Relaxed structures from a DFT study of the (120) twin boundary in monoclinic HfO2

They can include metastable forms and reference structures, such as a clean host or a free molecule. Learned potentials proposed many of the starting structures, and made any amorphous part.

The boundary's supercell (104 Hf and 208 O atoms), relaxed in r2SCAN:
312
Lattice="10.5898 0 0 3.612 11.3405 0 -0.8405 4.4799 29.9978" pbc="T T T"
Hf 1.363 1.119 0.342
Hf 6.658 1.119 0.342
O 3.12 2.331 0.251
O 8.415 2.331 0.25
O 3.131 8.6 0.536
O 8.426 8.6 0.536
Hf 3.149 6.56 0.732
Hf 8.444 6.56 0.732
O 1.73 4.881 1.003
O 7.024 4.882 1.003
O 4.39 4.82 1.093
O 9.684 4.82 1.092
O 3.7 10.995 1.205
O 8.995 10.995 1.205
O 6.334 10.954 1.293
O 11.629 10.954 1.293
Hf 4.896 9.233 1.569
Hf 10.191 9.233 1.569
O 4.922 7.195 1.751
O 10.217 7.195 1.751
Hf 3.102 3.378 2.001
Hf 8.397 3.378 2.001
O 1.363 2.172 2.102
O 6.658 2.172 2.102
O 2.283 6.777 2.608
O 7.578 6.777 2.608
Hf 5.805 5.591 2.659
Hf 11.1 5.591 2.659
O 4.045 1.79 2.849
O 9.34 1.789 2.849
Hf 12.956 11.067 2.95
Hf 7.661 11.067 2.95
O 3.532 9.321 3.279
O 6.199 9.282 3.256
O 8.827 9.321 3.279
O 11.493 9.282 3.256
O 1.848 4.155 3.609
O 4.496 4.165 3.626
O 7.143 4.155 3.609
O 9.791 4.164 3.626
Hf 0.503 2.401 3.957
Hf 5.798 2.401 3.957
O 4.103 11.697 4.046
O 9.398 11.697 4.046
Hf 2.222 7.895 4.355
Hf 7.517 7.895 4.355
O 5.712 6.583 4.477
O 11.006 6.583 4.477
O 6.806 11.228 4.744
O 12.102 11.228 4.744
Hf 5.007 10.048 4.81
Hf 10.302 10.047 4.81
O 2.107 2.273 5.254
O 7.402 2.273 5.254
Hf 3.146 4.084 5.29
Hf 8.442 4.083 5.289
O 2.969 6.246 5.467
O 8.265 6.246 5.467
O 3.753 8.623 5.614
O 9.048 8.623 5.615
O 4.586 2.578 5.87
O 9.881 2.576 5.868
O 6.321 8.633 5.936
O 11.616 8.633 5.935
Hf 4.823 7.08 6.228
Hf 10.118 7.08 6.227
Hf 3.149 0.988 6.448
Hf 8.445 0.988 6.448
O 5.14 11.043 6.604
O 10.435 11.044 6.604
O 1.604 4.264 6.723
O 6.898 4.264 6.721
O 4.22 4.884 7.046
O 9.515 4.882 7.047
O 7.901 10.628 7.124
O 13.195 10.627 7.125
Hf 5.473 3.397 7.928
Hf 10.767 3.397 7.931
Hf 2.36 5.727 7.898
Hf 7.655 5.727 7.897
O 6.142 7.189 7.923
O 11.437 7.189 7.922
O 1.726 1.829 8.089
O 7.021 1.83 8.089
O 3.53 7.488 8.061
O 8.825 7.487 8.061
O 4.338 1.529 8.228
O 9.633 1.529 8.227
Hf 7.281 9.063 8.202
Hf 12.576 9.062 8.206
Hf 4.162 11.4 8.271
Hf 9.458 11.4 8.271
O 6.092 4.945 9.028
O 11.388 4.946 9.029
O 6.034 10.544 9.107
O 11.329 10.547 9.108
O 3.415 9.914 9.419
O 8.711 9.914 9.417
O 3.329 5.373 9.569
O 8.624 5.372 9.569
Hf 4.96 6.646 9.711
Hf 10.255 6.647 9.71
Hf 6.622 12.763 9.915
Hf 11.917 12.763 9.915
O 4.507 2.969 10.22
O 9.802 2.969 10.219
O 6.395 8.227 10.281
O 11.69 8.229 10.278
O 1.948 2.962 10.555
O 7.243 2.962 10.555
O 4.76 11.921 10.65
O 10.054 11.922 10.65
O 3.917 7.932 10.902
O 9.213 7.932 10.903
Hf 4.958 9.741 10.852
Hf 10.252 9.742 10.852
Hf 3.209 4.378 11.369
Hf 8.504 4.378 11.369
O 5.015 5.55 11.424
O 10.31 5.551 11.424
O 7.51 12.251 11.655
O 12.805 12.251 11.654
Hf 0.416 2.237 11.786
Hf 5.711 2.238 11.786
O 2.305 6.022 12.131
O 7.6 6.021 12.131
Hf 2.309 8.062 12.194
Hf 7.604 8.062 12.193
O 3.655 9.811 12.538
O 6.307 9.819 12.494
O 8.949 9.811 12.537
O 11.601 9.819 12.494
O 4.406 3.61 12.916
O 9.701 3.61 12.916
O 1.746 3.658 12.904
O 7.041 3.658 12.905
Hf 5.861 5.384 13.228
Hf 11.155 5.384 13.227
O 5.854 7.449 13.315
O 11.149 7.449 13.316
Hf 7.609 11.257 13.452
Hf 12.904 11.257 13.452
O 4.099 12.438 13.496
O 9.394 12.438 13.496
O 3.162 7.828 14.063
O 8.457 7.828 14.063
Hf 4.896 9.018 14.152
Hf 10.191 9.018 14.152
O 6.752 12.88 14.386
O 12.047 12.88 14.386
Hf 3.108 3.569 14.63
Hf 8.403 3.569 14.63
O 4.533 5.267 14.881
O 9.828 5.266 14.881
O 1.889 5.339 15.017
O 7.184 5.339 15.017
O 6.177 10.481 14.981
O 11.472 10.481 14.981
O 3.533 10.554 15.117
O 8.828 10.554 15.117
Hf 4.958 12.251 15.368
Hf 10.253 12.251 15.368
O 1.314 2.941 15.612
O 6.609 2.941 15.612
Hf 3.17 6.802 15.846
Hf 8.465 6.803 15.846
O 4.904 7.993 15.935
O 10.199 7.993 15.935
O 3.967 3.382 16.502
O 9.262 3.382 16.502
Hf 0.457 4.563 16.546
Hf 5.752 4.563 16.546
O 2.212 8.372 16.682
O 7.507 8.372 16.682
Hf 2.206 10.436 16.77
Hf 7.501 10.436 16.77
O 3.66 12.211 17.082
O 6.32 12.163 17.093
O 8.955 12.21 17.081
O 11.615 12.163 17.093
O 1.76 6.001 17.504
O 4.412 6.009 17.461
O 7.055 6.001 17.503
O 9.707 6.009 17.46
Hf 5.757 7.758 17.805
Hf 11.052 7.758 17.804
O 5.761 9.799 17.867
O 11.056 9.799 17.867
Hf 7.65 13.583 18.211
Hf 12.945 13.583 18.212
O 0.556 3.569 18.343
O 5.851 3.57 18.343
O 3.051 10.27 18.574
O 8.346 10.27 18.573
Hf 4.857 11.443 18.629
Hf 10.152 11.443 18.629
Hf 3.109 6.078 19.146
Hf 8.403 6.079 19.146
O 4.149 7.888 19.095
O 9.444 7.889 19.096
O 3.308 3.899 19.347
O 8.602 3.899 19.348
O 6.118 12.859 19.443
O 11.413 12.858 19.443
O 1.672 7.592 19.72
O 6.966 7.594 19.717
O 3.559 12.851 19.779
O 8.854 12.851 19.777
Hf 1.444 3.058 20.083
Hf 6.739 3.057 20.083
Hf 3.107 9.174 20.288
Hf 8.401 9.174 20.287
O 4.737 10.448 20.429
O 10.032 10.448 20.429
O 4.651 5.907 20.581
O 9.946 5.906 20.579
O 2.032 5.274 20.89
O 7.328 5.277 20.891
O 1.974 10.874 20.969
O 7.269 10.875 20.97
Hf 3.904 4.42 21.727
Hf 9.199 4.421 21.727
Hf 0.786 6.758 21.792
Hf 6.081 6.758 21.795
O 3.729 14.291 21.77
O 9.024 14.291 21.77
O 4.536 8.333 21.937
O 9.831 8.332 21.937
O 6.341 13.99 21.909
O 11.635 13.991 21.908
O 1.924 8.632 22.076
O 7.219 8.631 22.075
Hf 5.706 10.094 22.101
Hf 11.001 10.094 22.1
Hf 2.594 12.423 22.067
Hf 7.889 12.424 22.069
O 0.166 5.193 22.873
O 5.461 5.192 22.874
O 3.846 10.938 22.951
O 9.141 10.936 22.951
O 6.463 11.556 23.276
O 11.757 11.557 23.275
O 2.926 4.777 23.394
O 8.221 4.777 23.394
Hf 4.917 14.833 23.55
Hf 10.212 14.832 23.55
Hf 3.243 8.74 23.77
Hf 8.538 8.741 23.77
O 1.746 7.187 24.063
O 7.04 7.187 24.062
O 3.48 13.244 24.13
O 8.775 13.243 24.128
O 4.314 7.198 24.383
O 9.608 7.198 24.383
O 5.096 9.575 24.531
O 10.392 9.574 24.531
Hf 4.92 11.737 24.709
Hf 10.215 11.737 24.708
O 5.96 13.548 24.744
O 11.254 13.548 24.744
Hf 3.06 5.773 25.188
Hf 8.355 5.773 25.188
O 1.26 4.593 25.254
O 6.555 4.592 25.254
O 2.355 9.238 25.521
O 7.65 9.237 25.521
Hf 5.844 7.926 25.642
Hf 11.139 7.925 25.643
O 3.964 4.124 25.952
O 9.258 4.124 25.952
Hf 7.564 13.42 26.041
Hf 12.859 13.42 26.04
O 3.57 11.656 26.372
O 6.218 11.666 26.389
O 8.865 11.656 26.371
O 11.513 11.665 26.389
O 1.868 6.538 26.742
O 4.535 6.499 26.718
O 7.163 6.538 26.742
O 9.83 6.499 26.718
Hf 0.405 4.753 27.048
Hf 5.7 4.753 27.047
O 4.021 14.031 27.149
O 9.316 14.031 27.149
Hf 2.262 10.23 27.339
Hf 7.556 10.23 27.339
O 5.783 9.043 27.39
O 11.078 9.043 27.39
O 6.704 13.648 27.896
O 11.998 13.648 27.896
Hf 4.965 12.443 27.997
Hf 10.26 12.443 27.997
O 3.145 8.625 28.247
O 8.439 8.626 28.247
Hf 3.17 6.587 28.429
Hf 8.465 6.587 28.429
O 1.733 4.866 28.705
O 7.028 4.867 28.705
O 4.366 4.825 28.793
O 9.661 4.825 28.793
O 3.677 11 28.905
O 8.972 11 28.905
O 6.337 10.939 28.994
O 11.632 10.939 28.995
Hf 4.917 9.26 29.266
Hf 10.212 9.26 29.266
O 4.935 7.22 29.462
O 10.23 7.22 29.462
O 4.947 13.489 29.747
O 10.241 13.489 29.747
Hf 6.703 14.702 29.656
Hf 11.998 14.701 29.656
